Relaxed structures: In0.1875Al0.75Ga0.0625As/Al0.625Ga0.375As0.8125P0.1875 on GaAs(001)

Each layer is strained to the substrate's lattice, and an alloy is one quasirandom cell.

A superlattice of the two layers (Al33As43Ga11In4P5), relaxed in r2SCAN:
96
Lattice="7.9917 0 0 0 7.9917 0 0 0 34.2587" pbc="T T T"
Al 4.011 3.987 0.717
Ga 7.975 4.038 0.715
Al 4.003 0.005 0.776
In 7.988 7.957 0.751
As 2.011 3.998 2.131
As 5.979 4.004 2.17
As 2.09 0.009 2.277
As 5.904 0.001 2.298
Al 2.02 2.042 3.631
Al 5.972 2.036 3.648
Al 2.029 5.96 3.604
Al 5.959 5.964 3.65
As 0.006 2.1 5.017
As 0.02 5.895 4.979
As 3.989 2.013 5.111
As 3.97 5.982 5.092
Al 0.025 4.016 6.526
Al 3.978 4.01 6.528
In 0.027 7.977 6.53
Al 3.971 7.98 6.532
As 5.988 4.097 7.895
As 2.013 3.998 7.991
As 5.894 7.895 8.011
As 2.099 0.005 8.108
Al 2.034 2.037 9.477
In 5.956 2.038 9.475
Al 2.031 5.961 9.473
Al 5.959 5.956 9.471
As 0 5.898 10.838
As 0.097 2.094 10.93
As 3.994 5.972 10.959
As 3.892 2.015 11.053
Ga 0.022 4.018 12.41
Al 3.976 4.015 12.441
In 0.016 7.968 12.406
Al 3.978 7.971 12.408
As 5.999 4 13.832
As 5.894 0 13.909
As 1.995 4.018 13.89
As 2.098 7.978 13.95
Al 2.012 2.009 15.317
Al 5.978 2.018 15.289
Al 2.008 5.99 15.345
Al 5.981 5.978 15.288
As 7.979 1.988 16.706
As 4.014 5.988 16.746
As 7.971 6.008 16.718
As 4.007 2.007 16.752
Al 7.983 3.997 18.113
Al 7.942 0.003 18.157
Ga 4.002 4.007 18.169
Al 4.046 7.983 18.175
As 1.978 3.999 19.548
As 1.99 7.989 19.533
P 6.003 7.988 19.55
As 6.011 3.998 19.561
Al 1.997 1.993 20.949
Al 5.995 1.953 20.92
Ga 6.038 6.035 20.944
Ga 1.949 5.997 20.97
As 7.985 1.991 22.338
As 3.999 6 22.332
P 7.985 6.004 22.334
As 4.002 1.99 22.35
Ga 7.985 4.043 23.703
Al 0 7.949 23.711
Ga 4.001 4.007 23.756
Ga 3.995 7.979 23.766
As 1.98 4.011 25.16
As 6.011 4.011 25.159
As 1.976 7.974 25.155
As 6.014 7.973 25.154
Al 6.004 1.993 26.547
Al 1.987 1.987 26.555
Al 1.952 6.002 26.601
Al 6.038 5.995 26.592
As 4.001 1.974 27.965
As 7.986 1.985 27.98
As 4.001 6.011 27.957
P 7.985 6.002 27.974
Ga 3.997 4.005 29.345
Al 7.99 4.04 29.327
Al 7.95 7.942 29.374
Al 4.039 7.974 29.422
As 1.998 4.003 30.748
As 5.994 4 30.745
As 1.981 7.971 30.778
P 6.012 7.966 30.775
Al 5.99 1.958 32.111
Al 2.007 2.003 32.157
Ga 1.971 5.974 32.205
Ga 6.022 6.009 32.164
As 7.979 2.083 33.511
P 7.981 5.913 33.522
As 4.012 1.976 33.57
As 4.008 6.008 33.597
